Relaxed structures from a DFT study of P on Ge's site next to P on Si's site in SiGe (F-43m)

They can include metastable forms and reference structures, such as a clean host or a free molecule. Learned potentials proposed many of the starting structures, and made any amorphous part.

A periodic cell (Ge127P2Si127, charge +1, net moment 1 μB), relaxed in HSE06:
256
Lattice="-11.1025 11.1025 11.1025 11.1025 -11.1025 11.1025 11.1025 11.1025 -11.1025" pbc="T T T"
Si 9.714 9.718 -9.712
Ge 8.327 8.331 -8.324
Si 9.714 6.939 -6.94
Si 6.941 9.717 -6.935
Ge 5.552 8.327 -5.551
Ge 5.553 13.875 -5.552
Ge 13.877 5.552 -5.548
Ge 11.103 8.326 -5.548
Ge 8.334 11.102 -5.544
Si 15.264 4.173 -4.154
Si 6.938 6.929 -4.173
Si 12.491 6.94 -4.16
Si 4.163 9.714 -4.162
Si 9.724 9.714 -4.154
Si 6.941 12.489 -4.162
Si 4.167 15.26 -4.162
Ge 8.327 2.776 -2.772
Ge 5.551 5.535 -2.79
Ge 11.102 5.551 -2.777
Ge 8.327 8.32 -2.781
Ge 5.552 11.1 -2.776
Ge 2.781 13.874 -2.777
Ge 5.549 16.649 -2.771
Ge 2.767 19.421 -2.76
Si 4.162 1.39 -1.384
Si 9.714 1.386 -1.388
Si 1.387 4.165 -1.389
Si 6.937 4.163 -1.388
Si 12.489 4.165 -1.389
Si 4.162 6.93 -1.397
Si 9.715 6.939 -1.389
Si 1.387 9.716 -1.387
Si 6.939 9.709 -1.392
Si 4.166 12.488 -1.387
Si 1.403 15.275 -1.396
Ge 2.776 0.003 0.004
Ge 8.329 -0.002 0.002
Ge 19.428 0.001 0.001
Ge 0 2.776 0
Ge 5.549 2.778 0.002
Ge 11.103 2.776 -0.001
Ge 16.651 2.774 -0.002
Ge 2.768 5.556 -0.001
Ge 8.327 5.552 -0.001
Ge 13.878 5.552 0.003
Ge 5.55 8.32 -0.007
Ge 11.103 8.327 0.003
Ge 2.779 11.1 -0.001
Ge 8.324 11.101 -0.002
Ge 0.024 13.887 -0.009
Ge 5.552 13.877 0.001
Ge 2.781 16.655 0.004
Ge 0.001 19.436 0.004
Si 4.165 -1.386 1.389
Si 15.262 -1.386 1.386
Si 1.386 1.39 1.39
Si 6.938 1.387 1.388
Si 12.489 1.386 1.386
Si 18.041 1.388 1.388
Si -1.389 4.163 1.389
Si 4.157 4.168 1.388
Si 9.712 4.161 1.386
Si 15.265 4.16 1.386
Si 1.377 6.949 1.389
Si 6.937 6.938 1.386
Si 12.483 6.932 1.387
Si 4.165 9.711 1.386
Si 9.711 9.714 1.386
Si 1.396 12.493 1.386
Si 6.939 12.49 1.388
Si 4.166 15.265 1.39
Si 1.394 18.048 1.386
Ge 2.779 -2.772 2.778
Ge 13.877 -2.776 2.775
Ge 0 0.002 2.778
Ge 5.552 0.001 2.776
Ge 11.103 -0.002 2.774
Ge 16.654 -0.001 2.775
Ge -2.774 2.774 2.778
Ge 2.768 2.783 2.776
Ge 8.325 2.774 2.775
Ge 13.878 2.772 2.773
Ge 11.097 5.547 2.777
Ge 16.65 5.544 2.779
Ge -0.017 5.566 2.776
Ge 5.549 5.552 2.774
Ge 2.775 8.326 2.775
Ge 8.323 8.328 2.773
Ge 13.855 8.304 2.808
Ge 0.01 11.104 2.774
Ge 5.55 11.103 2.775
Ge 11.095 11.1 2.779
Ge 2.779 13.879 2.779
Ge 0.009 16.664 2.778
Si -1.402 12.479 4.14
Si 4.163 -4.164 4.164
Si 15.264 -4.16 4.165
Si 1.386 -1.388 4.164
Si 6.941 -1.392 4.162
Si 12.489 -1.389 4.164
Si -1.384 1.388 4.169
Si 4.159 1.39 4.162
Si 9.714 1.385 4.16
Si 15.268 1.387 4.162
Si -4.162 4.16 4.164
Si 1.378 4.173 4.165
Si 6.936 4.163 4.16
Si 12.488 4.157 4.159
Si 4.162 6.938 4.164
Si 9.708 6.938 4.159
Si 15.255 6.917 4.174
Si -1.411 6.961 4.165
Si 1.391 9.713 4.165
Si 6.938 9.717 4.162
Si 12.467 9.705 4.174
Si 4.165 12.492 4.168
Si 1.387 15.266 4.162
Ge 8.327 -0.003 5.548
Ge 13.881 -0.002 5.548
Ge 5.548 2.777 5.548
Ge 11.104 2.771 5.545
Ge 8.322 5.553 5.545
Ge -0.005 8.33 5.548
Ge 5.548 8.331 5.548
Ge -2.814 11.111 5.525
Ge -0.016 13.879 5.539
Ge -2.775 16.639 5.539
Ge 8.327 -5.546 5.559
Ge 5.552 -2.776 5.551
Ge 11.103 -2.779 5.552
Ge 2.775 0.001 5.551
Ge 0.005 2.777 5.559
Ge 13.869 5.536 5.56
Ge -2.779 5.552 5.551
Ge 2.772 5.552 5.552
Ge 11.087 8.318 5.56
Ge 2.775 11.104 5.552
Ge 8.323 11.105 5.551
Ge 5.55 13.885 5.558
Si 9.715 -6.938 6.94
Si 6.938 -4.154 6.949
Si 12.491 -4.167 6.938
Si 4.162 -1.389 6.936
Si 9.714 -1.387 6.94
Si 1.397 1.387 6.949
Si 6.941 1.39 6.931
Si 12.497 1.389 6.932
Si -1.387 4.165 6.94
Si 4.164 4.163 6.94
Si 9.723 4.172 6.924
Si -4.163 6.932 6.947
Si 1.384 6.94 6.938
Si 6.94 6.946 6.933
Si 12.489 6.938 6.94
Si -1.411 9.714 6.917
Si 4.162 9.714 6.94
Si 9.708 9.719 6.941
Si -4.166 12.488 6.948
Si 1.377 12.49 6.929
Si 6.937 12.492 6.94
Si -1.391 15.263 6.938
Si -6.95 9.705 6.962
Ge 8.327 -8.326 8.326
Ge 11.102 -5.55 8.327
Ge 5.551 -5.536 8.343
Ge 2.778 -2.773 8.331
Ge 8.327 -2.763 8.342
Ge 13.877 -2.779 8.326
Ge 0.014 0 8.343
Ge 5.552 0.002 8.317
Ge 11.112 -0.002 8.317
Ge -2.775 2.776 8.326
Ge 2.788 2.776 8.342
Ge 8.335 2.785 8.303
Ge 0.001 5.551 8.327
Ge 5.549 5.561 8.317
Ge 11.103 5.552 8.326
Ge -2.779 8.327 8.326
Ge 2.772 8.326 8.326
Ge 8.322 8.333 8.325
Ge -5.555 11.1 8.334
Ge -0.017 11.102 8.312
Ge 5.549 11.104 8.326
Ge 11.097 11.101 8.332
Ge -8.327 13.876 8.326
Ge 2.768 13.879 8.322
Si 9.712 -9.713 9.717
Si 6.937 -6.939 9.715
Si 9.711 -4.163 9.718
Si 4.162 -4.141 9.737
Si 1.41 -1.389 9.737
Si 6.928 -1.365 9.728
Si -1.388 1.386 9.715
Si 4.186 1.377 9.728
Si 9.742 1.423 9.687
Si -4.162 4.161 9.717
Si 1.388 4.161 9.718
Si 6.973 4.191 9.687
Si -6.935 6.938 9.721
Si -1.387 6.939 9.714
Si 4.164 6.939 9.715
Si 9.723 6.955 9.706
Si -9.717 9.719 9.721
Si -4.162 9.714 9.718
Si 1.378 9.714 9.705
Si 6.936 9.718 9.715
Si 4.157 12.49 9.711
Ge 8.327 -5.555 11.102
Ge 11.087 -2.763 11.102
Ge 5.559 -2.75 11.141
Ge 2.801 0.008 11.141
Ge 8.358 0.041 11.071
Ge -0.004 2.776 11.102
Ge 5.592 2.808 11.071
Ge 2.788 5.536 11.102
Ge -2.775 5.552 11.102
Ge 8.335 5.575 11.094
Ge -5.549 8.328 11.106
Ge 0.005 8.32 11.102
Ge 5.548 8.331 11.102
Ge 2.768 11.102 11.096
P 7.01 1.459 12.419
Si 6.937 -4.173 12.493
Si 9.701 -1.365 12.501
Si 1.378 1.386 12.493
Si 4.186 4.15 12.502
Si -1.388 4.163 12.492
Si 9.742 4.191 12.456
Si -4.162 6.938 12.492
Si 1.397 6.929 12.491
Si 6.941 6.948 12.488
Si -1.384 9.709 12.49
Si 4.16 -1.391 12.575
Ge 8.358 2.808 13.837
Ge 8.288 -2.75 13.87
Ge 2.801 2.737 13.87
Ge -2.778 2.778 13.88
Ge 0.014 5.535 13.878
Ge -5.55 5.552 13.881
Ge 5.552 5.562 13.877
Ge -2.769 8.32 13.879
P 5.449 -0.101 13.98
Si 6.928 4.15 15.243
Si 6.854 -1.391 15.269
Si 4.16 1.304 15.269
Si -1.392 1.39 15.267
Si 1.41 4.141 15.267
Si -4.164 4.168 15.272
Si -1.379 6.93 15.267
Ge 5.559 2.737 16.628
Ge 5.519 -2.798 16.677
Ge 2.752 -0.032 16.677
Ge 0 2.773 16.654
Ge 2.778 5.547 16.651
Si 1.38 1.389 18.049
Si 4.162 4.141 18.02

A periodic cell (Ge127P2Si127), relaxed in HSE06:
256
Lattice="-11.1025 11.1025 11.1025 11.1025 -11.1025 11.1025 11.1025 11.1025 -11.1025" pbc="T T T"
Si 9.713 9.718 -9.71
Ge 8.328 8.327 -8.324
Si 6.943 9.715 -6.935
Ge 5.553 8.323 -5.553
Ge 5.556 13.876 -5.553
Ge 13.876 5.553 -5.548
Ge 11.104 8.325 -5.548
Ge 8.336 11.101 -5.544
Si 15.265 4.177 -4.151
Si 6.94 6.922 -4.18
Si 12.493 6.942 -4.157
Si 4.165 9.712 -4.165
Si 9.728 9.714 -4.151
Si 6.942 12.489 -4.162
Si 4.169 15.258 -4.161
Ge 5.548 5.53 -2.797
Ge 11.1 5.549 -2.78
Ge 8.327 8.316 -2.785
Ge 5.553 11.099 -2.777
Ge 2.784 13.873 -2.78
Ge 5.55 16.632 -2.754
Ge 2.767 19.421 -2.757
Si 4.163 1.39 -1.388
Si 20.803 1.391 -1.374
Si 1.387 4.167 -1.39
Si 6.937 4.162 -1.392
Si 12.49 4.165 -1.391
Si 4.163 6.927 -1.401
Si 9.716 6.939 -1.391
Si 6.94 9.707 -1.394
Si 4.166 12.486 -1.387
Si 1.408 15.277 -1.398
Si 6.942 15.252 -1.374
Ge 2.777 0.005 0.003
Ge 19.421 0.001 0.008
Ge -0.001 2.779 0.001
Ge 5.548 2.779 0
Ge 11.101 2.775 -0.003
Ge 16.65 2.776 -0.003
Ge 2.764 5.561 0
Ge 8.325 5.551 -0.003
Ge 13.876 5.554 0.002
Ge 5.549 8.319 -0.009
Ge 11.105 8.325 0.002
Ge 2.776 11.1 -0.002
Ge 8.327 11.099 -0.003
Ge 0.027 13.895 -0.016
Ge 5.552 13.87 0.008
Ge 2.784 16.658 0.006
Ge 0.004 19.439 0.006
Si 4.17 -1.381 1.388
Si 1.386 1.392 1.39
Si 6.936 1.385 1.386
Si 12.489 1.386 1.384
Si 18.038 1.39 1.391
Si 9.701 4.15 1.384
Si -1.39 4.168 1.39
Si 4.156 4.169 1.386
Si 15.265 4.164 1.386
Si 6.937 6.938 1.384
Si 12.459 6.908 1.39
Si 1.371 6.955 1.387
Si 4.163 9.711 1.384
Si 9.715 9.714 1.386
Si 1.392 12.495 1.383
Si 6.941 12.487 1.391
Si -1.335 15.319 1.352
Si 4.166 15.265 1.392
Si 1.408 18.062 1.388
Ge 2.788 -2.763 2.779
Ge 0.001 0.002 2.779
Ge 5.553 0.003 2.778
Ge 11.104 -0.003 2.773
Ge 16.656 -0.002 2.773
Ge -2.773 2.776 2.779
Ge 2.768 2.785 2.777
Ge 8.319 2.768 2.775
Ge 13.88 2.773 2.77
Ge 11.081 5.53 2.776
Ge 16.649 5.55 2.78
Ge -0.022 5.573 2.778
Ge 5.548 5.553 2.773
Ge 2.771 8.329 2.774
Ge 8.324 8.329 2.77
Ge 13.825 8.274 2.803
Ge 0.001 11.108 2.771
Ge 5.549 11.105 2.773
Ge 11.101 11.098 2.78
Ge 2.776 13.88 2.778
Ge 0.028 16.682 2.773
Si -1.422 12.492 4.118
Si 4.165 -4.162 4.167
Si 1.389 -1.386 4.167
Si 6.943 -1.391 4.163
Si 12.491 -1.391 4.162
Si -1.382 1.39 4.171
Si 4.159 1.392 4.163
Si 9.713 1.383 4.16
Si 15.273 1.388 4.156
Si -4.162 4.164 4.164
Si 1.376 4.177 4.164
Si 6.934 4.162 4.16
Si 12.487 4.155 4.158
Si 4.16 6.94 4.162
Si 9.706 6.936 4.158
Si 15.25 6.918 4.179
Si -1.421 6.973 4.159
Si 1.384 9.718 4.16
Si 6.938 9.722 4.156
Si 12.468 9.7 4.179
Si 4.163 12.494 4.167
Si 1.385 15.268 4.162
Si -1.386 18.039 4.162
Ge 13.891 -0.003 5.538
Ge 11.106 2.77 5.542
Ge 8.321 5.555 5.542
Ge -0.009 8.332 5.546
Ge 5.548 8.34 5.538
Ge -2.831 11.106 5.504
Ge 2.771 11.104 5.55
Ge 8.324 11.108 5.549
Ge -0.026 13.874 5.527
Ge -2.78 16.628 5.527
Ge 8.327 -5.542 5.562
Ge 5.553 -2.774 5.555
Ge 11.104 -2.779 5.553
Ge 2.777 0.002 5.555
Ge 8.328 -0.003 5.551
Ge 0.009 2.776 5.562
Ge 5.548 2.777 5.551
Ge 13.869 5.533 5.56
Ge -2.778 5.554 5.553
Ge 2.772 5.553 5.553
Ge -5.578 8.274 5.605
Ge 11.083 8.318 5.56
Ge 5.549 13.887 5.559
Si 9.716 -6.936 6.939
Si 12.493 -4.17 6.936
Si 4.166 -1.385 6.942
Si 9.717 -1.386 6.942
Si 6.943 1.392 6.935
Si 12.51 1.388 6.919
Si -1.385 4.165 6.939
Si 4.165 4.166 6.942
Si 9.725 4.174 6.918
Si 1.381 6.942 6.936
Si 12.489 6.938 6.94
Si 6.939 6.959 6.919
Si -1.421 9.719 6.906
Si 4.16 9.716 6.938
Si 9.706 9.721 6.942
Si -4.168 12.486 6.939
Si 1.371 12.492 6.923
Si 6.937 12.494 6.94
Si -1.392 15.262 6.933
Si 6.94 -4.147 6.956
Si 1.404 1.389 6.956
Si -4.166 6.908 6.971
Si -6.955 9.7 6.961
Ge 8.325 -8.323 8.328
Ge 5.548 -5.53 8.349
Ge 11.1 -5.547 8.329
Ge 2.781 -2.77 8.336
Ge 13.876 -2.779 8.326
Ge 0.021 -0.002 8.349
Ge 5.556 0.005 8.326
Ge 11.131 0.003 8.298
Ge -2.772 2.775 8.328
Ge 8.343 2.792 8.299
Ge 0.004 5.549 8.329
Ge 5.554 5.58 8.298
Ge 11.105 5.554 8.324
Ge -2.778 8.325 8.324
Ge 2.772 8.325 8.326
Ge 8.321 8.336 8.323
Ge -5.556 11.098 8.328
Ge -0.022 11.1 8.306
Ge 5.548 11.105 8.326
Ge 11.08 11.102 8.349
Ge -2.779 13.876 8.324
Ge 2.764 13.878 8.318
Ge 8.323 -2.752 8.353
Ge 2.799 2.772 8.353
Si 6.937 -6.935 9.717
Si 9.71 -4.157 9.719
Si 4.168 -4.13 9.748
Si 1.421 -1.383 9.748
Si 12.487 -1.386 9.713
Si 6.94 -1.342 9.749
Si -1.384 1.386 9.717
Si 4.209 1.389 9.749
Si 9.769 1.424 9.661
Si 1.394 4.159 9.719
Si 6.975 4.217 9.661
Si -6.934 6.937 9.723
Si -1.385 6.939 9.713
Si 4.165 6.936 9.713
Si 9.725 6.96 9.704
Si -9.718 9.721 9.723
Si -4.162 9.714 9.714
Si 1.376 9.714 9.702
Si 6.934 9.718 9.716
Si -1.39 12.489 9.711
Si 4.156 12.492 9.709
Ge 8.324 -5.548 11.105
Ge 11.076 -2.751 11.107
Ge 8.376 0.101 11.053
Ge 0.002 2.773 11.105
Ge 5.652 2.824 11.054
Ge 2.8 5.525 11.107
Ge -2.772 5.551 11.104
Ge 8.343 5.579 11.086
Ge -5.546 8.329 11.105
Ge 0.009 8.316 11.102
Ge 5.548 8.327 11.101
Ge -2.773 11.099 11.103
Ge 2.768 11.101 11.093
Ge 5.554 -2.728 11.157
Ge 2.823 0.003 11.157
P 7.049 1.498 12.379
Si 6.935 -4.163 12.494
Si 9.68 -1.342 12.489
Si 1.388 1.384 12.494
Si 4.209 4.129 12.489
Si -1.384 4.162 12.492
Si -4.16 6.938 12.492
Si 1.404 6.922 12.489
Si 6.943 6.943 12.486
Si -1.382 9.707 12.489
Si 4.159 9.715 12.486
Si 4.134 -1.417 12.622
Ge 8.375 2.824 13.777
Ge 8.272 -2.728 13.875
Ge 2.823 2.721 13.875
Ge -2.776 2.779 13.881
Ge 0.021 5.53 13.881
Ge -5.549 5.553 13.881
Ge 5.556 5.552 13.873
Ge -2.767 8.319 13.88
Ge 2.777 8.323 13.876
P 5.332 -0.219 14.098
Si 6.94 4.129 15.22
Si 6.807 -1.417 15.296
Si 4.133 1.256 15.296
Si -1.388 1.39 15.267
Si 1.421 4.13 15.262
Si -4.162 4.169 15.273
Si -1.375 6.927 15.267
Si 4.166 6.936 15.263
Ge 5.554 2.721 16.606
Ge 2.781 5.543 16.648
Ge 2.722 -0.027 16.708
Ge 0.002 2.774 16.656
Si 4.168 4.13 18.009
Si 1.356 1.386 18.073
Ge 2.773 2.774 19.427

A periodic cell (Ge127P2Si127, charge +1, net moment 1 μB), relaxed in DD-r2SCAN (7.7% exact exchange):
256
Lattice="-11.077 11.077 11.077 11.077 -11.077 11.077 11.077 11.077 -11.077" pbc="T T T"
Si 9.691 9.696 -9.69
Ge 8.308 8.311 -8.305
Si 9.692 6.923 -6.924
Si 6.925 9.694 -6.919
Ge 13.845 5.539 -5.535
Ge 5.539 8.308 -5.538
Ge 11.077 8.307 -5.535
Ge 8.314 11.076 -5.532
Ge 5.541 13.843 -5.539
Si 6.922 6.913 -4.164
Si 12.462 6.924 -4.151
Si 4.153 9.692 -4.153
Si 6.925 12.46 -4.153
Si 4.158 15.225 -4.152
Si 15.229 4.163 -4.145
Si 9.701 9.691 -4.145
Ge 8.307 2.77 -2.766
Ge 5.538 5.523 -2.784
Ge 11.076 5.538 -2.771
Ge 8.308 8.301 -2.774
Ge 5.54 11.075 -2.77
Ge 2.775 13.842 -2.771
Ge 5.536 16.61 -2.764
Ge 2.76 19.376 -2.754
Si 4.153 1.387 -1.381
Si 9.691 1.383 -1.384
Si 1.383 4.155 -1.385
Si 6.921 4.153 -1.384
Si 12.46 4.155 -1.386
Si 4.152 6.914 -1.394
Si 9.693 6.922 -1.386
Si 1.384 9.694 -1.384
Si 6.923 9.687 -1.389
Si 4.157 12.459 -1.384
Si 1.4 15.24 -1.393
Ge 2.769 0.003 0.004
Ge 8.31 -0.002 0.002
Ge 19.383 0.001 0.002
Ge 0 2.77 0
Ge 5.536 2.772 0.002
Ge 11.077 2.769 -0.001
Ge 16.613 2.767 -0.002
Ge 2.762 5.544 -0.001
Ge 8.307 5.539 -0.001
Ge 13.846 5.539 0.003
Ge 5.537 8.301 -0.007
Ge 11.077 8.308 0.003
Ge 2.772 11.074 -0.001
Ge 8.305 11.075 -0.002
Ge 5.539 13.845 0.002
Ge 0.024 13.856 -0.009
Ge 2.775 16.617 0.004
Ge 0.001 19.391 0.004
Si 4.155 -1.382 1.386
Si 15.227 -1.383 1.383
Si 1.383 1.387 1.386
Si 6.922 1.384 1.385
Si 12.46 1.383 1.383
Si 17.999 1.385 1.385
Si -1.386 4.154 1.386
Si 4.148 4.158 1.385
Si 9.689 4.151 1.383
Si 15.23 4.151 1.383
Si 1.374 6.933 1.386
Si 6.921 6.922 1.383
Si 12.453 6.915 1.383
Si 4.155 9.689 1.383
Si 9.689 9.692 1.383
Si 1.393 12.464 1.382
Si 6.923 12.461 1.385
Si 4.157 15.23 1.387
Si 1.391 18.007 1.383
Ge 2.773 -2.765 2.772
Ge 13.845 -2.769 2.768
Ge 0 0.002 2.772
Ge 5.539 0.001 2.77
Ge 11.077 -0.002 2.768
Ge 16.616 -0.001 2.768
Ge -2.767 2.767 2.771
Ge 2.762 2.776 2.77
Ge 8.306 2.768 2.769
Ge 13.846 2.766 2.767
Ge 5.536 5.539 2.768
Ge 11.071 5.533 2.771
Ge 16.612 5.532 2.772
Ge -0.016 5.553 2.77
Ge 2.769 8.307 2.768
Ge 8.304 8.308 2.767
Ge 13.822 8.284 2.8
Ge 0.01 11.079 2.768
Ge 5.537 11.078 2.768
Ge 11.07 11.074 2.772
Ge 2.772 13.847 2.772
Ge 0.01 16.626 2.772
Si 12.46 4.148 4.15
Si 9.686 6.922 4.15
Si -1.398 12.45 4.131
Si 4.153 -4.155 4.155
Si 15.229 -4.15 4.155
Si 1.383 -1.385 4.155
Si 6.925 -1.388 4.152
Si 12.46 -1.385 4.154
Si -1.381 1.385 4.16
Si 4.149 1.387 4.152
Si 9.691 1.382 4.151
Si 15.233 1.384 4.152
Si -4.153 4.151 4.155
Si 1.375 4.163 4.155
Si 6.92 4.153 4.151
Si -1.407 6.945 4.155
Si 4.153 6.922 4.154
Si 15.22 6.901 4.164
Si 1.388 9.691 4.155
Si 6.922 9.695 4.152
Si 12.439 9.682 4.164
Si 4.155 12.464 4.158
Si 1.384 15.231 4.153
Ge 8.308 -5.533 5.546
Ge 5.539 -2.77 5.539
Ge 11.077 -2.772 5.54
Ge 2.768 0.001 5.539
Ge 8.308 -0.003 5.535
Ge 13.85 -0.002 5.535
Ge 0.005 2.77 5.546
Ge 5.535 2.77 5.535
Ge 11.078 2.765 5.532
Ge -2.772 5.539 5.539
Ge 2.766 5.539 5.54
Ge 8.303 5.54 5.532
Ge 13.837 5.523 5.547
Ge -0.004 8.311 5.536
Ge 5.536 8.312 5.535
Ge 11.061 8.299 5.547
Ge -2.807 11.085 5.513
Ge 2.769 11.078 5.539
Ge 8.304 11.08 5.538
Ge -0.016 13.847 5.526
Ge 5.537 13.853 5.545
Ge -2.769 16.601 5.526
Si 9.693 -6.922 6.924
Si 12.462 -4.157 6.923
Si 6.922 -4.144 6.933
Si 4.152 -1.386 6.92
Si 9.692 -1.383 6.923
Si 1.394 1.384 6.933
Si 6.925 1.387 6.915
Si 12.468 1.386 6.916
Si -1.384 4.155 6.924
Si 4.155 4.154 6.924
Si 9.701 4.163 6.908
Si -4.153 6.915 6.932
Si 1.381 6.924 6.923
Si 6.924 6.93 6.916
Si 12.46 6.922 6.924
Si -6.934 9.682 6.945
Si -1.407 9.691 6.902
Si 4.153 9.692 6.924
Si 9.686 9.697 6.925
Si -4.157 12.46 6.932
Si 1.374 12.461 6.913
Si 6.921 12.464 6.924
Si -1.388 15.228 6.922
Ge 8.307 -8.307 8.307
Ge 5.538 -5.524 8.324
Ge 11.076 -5.537 8.308
Ge 2.772 -2.766 8.312
Ge 8.308 -2.756 8.323
Ge 13.845 -2.772 8.307
Ge 0.014 0 8.324
Ge 5.54 0.002 8.297
Ge 11.087 -0.002 8.297
Ge -2.769 2.769 8.307
Ge 2.781 2.77 8.323
Ge 8.317 2.779 8.284
Ge 0.001 5.538 8.309
Ge 5.536 5.549 8.297
Ge 11.078 5.54 8.307
Ge -2.772 8.308 8.307
Ge 2.766 8.307 8.307
Ge 8.303 8.314 8.306
Ge -5.542 11.074 8.315
Ge -0.016 11.077 8.293
Ge 5.536 11.079 8.307
Ge 11.071 11.075 8.313
Ge -8.308 13.844 8.307
Ge 2.762 13.847 8.303
Si 9.689 -9.69 9.696
Si 6.921 -6.923 9.693
Si 9.689 -4.153 9.695
Si 4.152 -4.133 9.714
Si 1.405 -1.386 9.714
Si 6.911 -1.362 9.706
Si -1.385 1.383 9.693
Si 4.176 1.373 9.706
Si 9.721 1.419 9.663
Si -4.152 4.151 9.696
Si 1.385 4.151 9.695
Si 6.957 4.183 9.663
Si -6.919 6.922 9.698
Si -1.384 6.923 9.692
Si 4.155 6.923 9.693
Si 9.701 6.939 9.684
Si -9.694 9.697 9.698
Si -4.153 9.692 9.696
Si 1.375 9.691 9.683
Si 6.92 9.696 9.693
Si 4.148 12.462 9.688
Ge 8.341 0.04 11.043
Ge 5.578 2.803 11.043
Ge 8.307 -5.542 11.077
Ge 11.061 -2.756 11.076
Ge 5.546 -2.744 11.114
Ge 2.794 0.008 11.115
Ge -0.004 2.77 11.077
Ge -2.769 5.539 11.077
Ge 2.781 5.523 11.076
Ge 8.317 5.563 11.068
Ge -5.536 8.308 11.081
Ge 0.005 8.301 11.076
Ge 5.535 8.311 11.076
Ge 2.762 11.076 11.07
P 7.001 1.463 12.383
Si 9.721 4.183 12.427
Si 6.92 -4.163 12.464
Si 4.147 -1.391 12.543
Si 9.679 -1.362 12.473
Si 1.375 1.383 12.464
Si 4.176 4.141 12.473
Si -1.385 4.153 12.463
Si -4.152 6.922 12.463
Si 1.394 6.913 12.463
Si 6.925 6.932 12.459
Si -1.381 9.687 12.462
Ge 8.27 -2.744 13.839
Ge 2.794 2.732 13.839
Ge -2.772 2.772 13.848
Ge 8.341 2.803 13.806
Ge -5.537 5.539 13.849
Ge 0.014 5.523 13.847
Ge 5.54 5.549 13.845
Ge -2.763 8.301 13.847
P 5.43 -0.108 13.954
Si 6.841 -1.391 15.237
Si 4.147 1.303 15.237
Si -1.388 1.386 15.232
Si 1.405 4.132 15.233
Si 6.911 4.141 15.208
Si -4.154 4.158 15.237
Si -1.376 6.914 15.232
Ge 5.507 -2.793 16.64
Ge 2.745 -0.031 16.64
Ge 5.546 2.732 16.59
Ge 0 2.767 16.616
Ge 2.772 5.535 16.613
Si 1.375 1.386 18.009
Si 4.152 4.132 17.979
